Relaxed structures: Fm-3m Pt(111) on C2/m NbSb2(001)

11 cells of Pt(111) on 4 of NbSb2(001), with [2-31] along [010]; the film is strained by +4.0% and −2.1% in the plane and −1.1% along its normal. The learned potential PET-MAD placed the film on the substrate, for up to three pairs of terminations. DFT then relaxed up to 6 Å on each side of the interface, with the rest of the substrate held and the rest of the film rigid, and the same atoms of each slab alone.

The interface (Nb16Pt66Sb32), relaxed in r2SCAN+rVV10:
114
Lattice="-7.3157 0 0 0 -10.2621 0 0 0 40.32" pbc="T T F"
Sb -5.489 -9.69 7.197
Sb -1.831 -9.69 7.197
Sb -3.66 -4.559 7.197
Sb -0.002 -4.559 7.197
Sb -3.659 -7.52 7.909
Sb -0.001 -7.52 7.909
Sb -5.487 -2.389 7.909
Sb -1.83 -2.389 7.909
Nb -5.486 -8.528 9.887
Nb -1.828 -8.528 9.887
Nb -3.657 -3.397 9.887
Nb 0.001 -3.397 9.887
Sb -5.486 -5.607 10.438
Sb -1.828 -5.607 10.438
Sb -3.657 -0.476 10.438
Sb 0 -0.476 10.438
Sb -3.658 -7.885 12.069
Sb 0 -7.885 12.069
Sb -5.487 -2.754 12.069
Sb -1.829 -2.754 12.069
Nb -5.487 -10.086 12.649
Nb -1.829 -10.086 12.649
Nb -3.658 -4.955 12.649
Nb 0 -4.955 12.649
Sb -5.487 -5.851 14.633
Sb -1.829 -5.851 14.633
Sb -3.658 -0.72 14.633
Sb 0 -0.72 14.633
Sb -5.487 -8.606 15.147
Sb -1.829 -8.606 15.147
Sb -3.658 -3.475 15.147
Sb 0 -3.475 15.147
Nb -7.306 -9.502 17.144
Nb -3.676 -9.496 17.131
Nb -1.826 -4.379 17.144
Nb -5.482 -4.373 17.151
Sb -3.676 -6.566 17.649
Sb -1.851 -1.439 17.58
Sb -7.31 -6.572 17.696
Sb -5.5 -1.445 17.687
Sb -1.824 -8.761 19.269
Sb -5.49 -8.868 19.429
Sb -7.306 -3.677 19.351
Sb -3.633 -3.627 19.37
Nb -0.106 -0.786 19.801
Nb -3.585 -0.732 19.803
Nb -5.432 -5.886 19.863
Nb -1.888 -5.889 19.869
Pt -1.257 -8.274 21.807
Pt -5.901 -7.573 21.844
Pt -2.478 -3.765 21.838
Pt -7.153 -2.704 21.838
Pt -3.848 -9.331 21.921
Pt -3.352 -6.538 21.864
Pt -0.333 -5.523 21.859
Pt -1.853 -0.909 21.897
Pt -6.547 -10.24 22.008
Pt -5.116 -4.478 21.971
Pt -4.48 -1.796 21.977
Pt -0.102 -7.097 24.138
Pt -2.099 -5.246 24.147
Pt -0.798 -9.873 24.211
Pt -5.426 -8.961 24.235
Pt -2.767 -8.006 24.166
Pt -4.783 -6.155 24.203
Pt -6.755 -4.289 24.21
Pt -4.062 -3.357 24.242
Pt -1.444 -2.457 24.169
Pt -6.117 -1.514 24.231
Pt -3.431 -0.558 24.246
Pt -2.364 -9.577 26.429
Pt -7.019 -8.647 26.425
Pt -4.344 -7.717 26.425
Pt -1.686 -6.786 26.395
Pt -6.357 -5.873 26.434
Pt -3.683 -4.945 26.431
Pt -1.03 -4.005 26.415
Pt -5.683 -3.068 26.44
Pt -3.016 -2.127 26.443
Pt -0.386 -1.2 26.432
Pt -5.035 -0.272 26.455
Pt -6.606 -10.225 28.64
Pt -3.945 -9.292 28.64
Pt -1.285 -8.359 28.64
Pt -5.941 -7.426 28.64
Pt -3.28 -6.493 28.64
Pt -0.62 -5.56 28.64
Pt -5.276 -4.627 28.64
Pt -2.615 -3.694 28.64
Pt -7.271 -2.761 28.64
Pt -4.61 -1.828 28.64
Pt -1.95 -0.895 28.64
Pt -0.865 -9.923 30.858
Pt -5.52 -8.99 30.858
Pt -2.86 -8.057 30.858
Pt -0.2 -7.124 30.858
Pt -4.855 -6.191 30.858
Pt -2.195 -5.258 30.858
Pt -6.85 -4.325 30.858
Pt -4.19 -3.392 30.858
Pt -1.53 -2.459 30.858
Pt -6.185 -1.526 30.858
Pt -3.525 -0.594 30.858
Pt -2.435 -9.619 33.118
Pt -7.091 -8.686 33.118
Pt -4.431 -7.753 33.118
Pt -1.77 -6.82 33.118
Pt -6.426 -5.887 33.118
Pt -3.765 -4.954 33.118
Pt -1.105 -4.021 33.118
Pt -5.761 -3.088 33.118
Pt -3.1 -2.155 33.118
Pt -0.44 -1.222 33.118
Pt -5.096 -0.289 33.118

The strained slab of Fm-3m Pt(111) alone (Pt66), relaxed in r2SCAN+rVV10:
66
Lattice="-7.3157 0 0 0 -10.2621 0 0 0 25.6" pbc="T T F"
Pt -6.477 -10.189 7.263
Pt -3.816 -9.256 7.263
Pt -1.157 -8.324 7.263
Pt -5.813 -7.392 7.263
Pt -3.153 -6.458 7.263
Pt -0.492 -5.526 7.263
Pt -5.147 -4.593 7.263
Pt -2.487 -3.659 7.263
Pt -7.143 -2.726 7.263
Pt -4.484 -1.795 7.263
Pt -1.823 -0.862 7.263
Pt -0.762 -9.884 9.506
Pt -5.417 -8.951 9.506
Pt -2.757 -8.018 9.507
Pt -0.097 -7.086 9.506
Pt -4.752 -6.153 9.506
Pt -2.092 -5.22 9.506
Pt -6.747 -4.287 9.506
Pt -4.087 -3.354 9.506
Pt -1.427 -2.421 9.506
Pt -6.082 -1.488 9.506
Pt -3.422 -0.555 9.506
Pt -2.352 -9.585 11.706
Pt -7.007 -8.652 11.706
Pt -4.347 -7.719 11.706
Pt -1.687 -6.786 11.706
Pt -6.342 -5.853 11.706
Pt -3.682 -4.92 11.706
Pt -1.022 -3.987 11.706
Pt -5.677 -3.054 11.706
Pt -3.017 -2.121 11.706
Pt -0.357 -1.188 11.706
Pt -5.012 -0.255 11.706
Pt -6.601 -10.222 13.909
Pt -3.94 -9.289 13.909
Pt -1.28 -8.356 13.909
Pt -5.936 -7.423 13.909
Pt -3.275 -6.49 13.909
Pt -0.615 -5.557 13.909
Pt -5.271 -4.624 13.909
Pt -2.61 -3.691 13.909
Pt -7.266 -2.758 13.909
Pt -4.605 -1.825 13.909
Pt -1.945 -0.893 13.909
Pt -0.86 -9.92 16.128
Pt -5.515 -8.987 16.128
Pt -2.855 -8.054 16.128
Pt -0.195 -7.121 16.128
Pt -4.85 -6.188 16.128
Pt -2.19 -5.255 16.128
Pt -6.845 -4.322 16.128
Pt -4.185 -3.39 16.128
Pt -1.525 -2.457 16.128
Pt -6.18 -1.524 16.128
Pt -3.52 -0.591 16.128
Pt -2.43 -9.616 18.388
Pt -7.086 -8.683 18.388
Pt -4.426 -7.75 18.388
Pt -1.765 -6.817 18.388
Pt -6.421 -5.884 18.388
Pt -3.76 -4.951 18.388
Pt -1.1 -4.018 18.388
Pt -5.756 -3.085 18.388
Pt -3.095 -2.152 18.388
Pt -0.435 -1.22 18.388
Pt -5.09 -0.287 18.388

The interface (Nb16Pt66Sb32), relaxed in r2SCAN+rVV10:
114
Lattice="-7.3157 0 0 0 -10.2621 0 0 0 40.32" pbc="T T F"
Sb -3.664 -7.571 6.665
Sb -0.006 -7.571 6.665
Sb -5.493 -2.44 6.665
Sb -1.835 -2.44 6.665
Nb -5.488 -8.484 8.555
Nb -1.83 -8.484 8.555
Nb -3.659 -3.353 8.555
Nb -0.002 -3.353 8.555
Sb -5.486 -5.586 9.025
Sb -1.829 -5.586 9.025
Sb -3.658 -0.455 9.025
Sb 0 -0.455 9.025
Sb -3.659 -7.856 10.726
Sb -0.001 -7.856 10.726
Sb -5.488 -2.725 10.726
Sb -1.83 -2.725 10.726
Nb -5.488 -10.082 11.276
Nb -1.83 -10.082 11.276
Nb -3.659 -4.951 11.276
Nb -0.001 -4.951 11.276
Sb -5.487 -5.851 13.257
Sb -1.829 -5.851 13.257
Sb -3.658 -0.72 13.257
Sb 0 -0.72 13.257
Sb -5.487 -8.606 13.771
Sb -1.829 -8.606 13.771
Sb -3.658 -3.475 13.771
Sb 0 -3.475 13.771
Nb -3.652 -9.479 15.751
Nb -0.001 -9.474 15.769
Nb -5.484 -4.336 15.787
Nb -1.834 -4.342 15.781
Sb -3.652 -6.526 16.34
Sb -0.004 -6.54 16.3
Sb -5.49 -1.414 16.273
Sb -1.834 -1.407 16.319
Sb -5.474 -8.754 17.935
Sb -1.841 -8.75 17.956
Sb -3.654 -3.636 17.99
Sb -0.011 -3.633 18.021
Nb -7.284 -0.679 18.415
Nb -3.711 -0.66 18.421
Nb -5.531 -5.836 18.453
Nb -1.78 -5.835 18.479
Sb -7.223 -7.201 20.253
Sb -5.482 -1.776 20.285
Sb -3.658 -6.571 20.373
Sb -1.864 -1.144 20.408
Pt -5.871 -5.857 22.101
Pt -7.256 -1.25 22.249
Pt -4.55 -0.304 22.242
Pt -1.966 -9.65 22.335
Pt -6.655 -8.772 22.262
Pt -3.223 -4.925 22.316
Pt -5.317 -3.228 22.35
Pt -4.002 -7.92 22.446
Pt -1.352 -6.856 22.371
Pt -0.629 -4.101 22.384
Pt -2.644 -2.305 22.497
Pt -6.23 -0.035 24.55
Pt -3.585 -9.425 24.642
Pt -0.93 -8.454 24.62
Pt -5.59 -7.519 24.597
Pt -2.914 -6.591 24.649
Pt -0.228 -5.669 24.605
Pt -4.927 -4.749 24.574
Pt -6.906 -2.834 24.619
Pt -4.257 -1.929 24.637
Pt -1.562 -0.99 24.643
Pt -2.244 -3.836 24.686
Pt -0.509 -10.024 26.826
Pt -5.181 -9.104 26.841
Pt -7.165 -7.226 26.83
Pt -4.524 -6.305 26.843
Pt -6.503 -4.433 26.828
Pt -5.847 -1.624 26.829
Pt -2.516 -8.171 26.858
Pt -1.849 -5.386 26.866
Pt -3.855 -3.51 26.85
Pt -1.177 -2.565 26.86
Pt -3.183 -0.716 26.86
Pt -2.101 -9.731 29.054
Pt -6.756 -8.798 29.054
Pt -4.096 -7.866 29.054
Pt -1.436 -6.933 29.054
Pt -6.091 -6 29.054
Pt -3.431 -5.067 29.054
Pt -0.771 -4.134 29.054
Pt -5.426 -3.201 29.054
Pt -2.766 -2.268 29.054
Pt -0.106 -1.335 29.054
Pt -4.761 -0.402 29.054
Pt -3.676 -9.43 31.273
Pt -1.015 -8.497 31.273
Pt -5.671 -7.564 31.273
Pt -3.01 -6.631 31.273
Pt -0.35 -5.698 31.273
Pt -5.006 -4.765 31.273
Pt -2.345 -3.832 31.273
Pt -7.001 -2.899 31.273
Pt -4.341 -1.966 31.273
Pt -1.68 -1.033 31.273
Pt -6.336 -0.1 31.273
Pt -0.591 -10.058 33.532
Pt -5.246 -9.125 33.532
Pt -2.586 -8.193 33.532
Pt -7.241 -7.26 33.532
Pt -4.581 -6.327 33.532
Pt -1.921 -5.394 33.532
Pt -6.576 -4.461 33.532
Pt -3.916 -3.528 33.532
Pt -1.256 -2.595 33.532
Pt -5.911 -1.662 33.532
Pt -3.251 -0.729 33.532
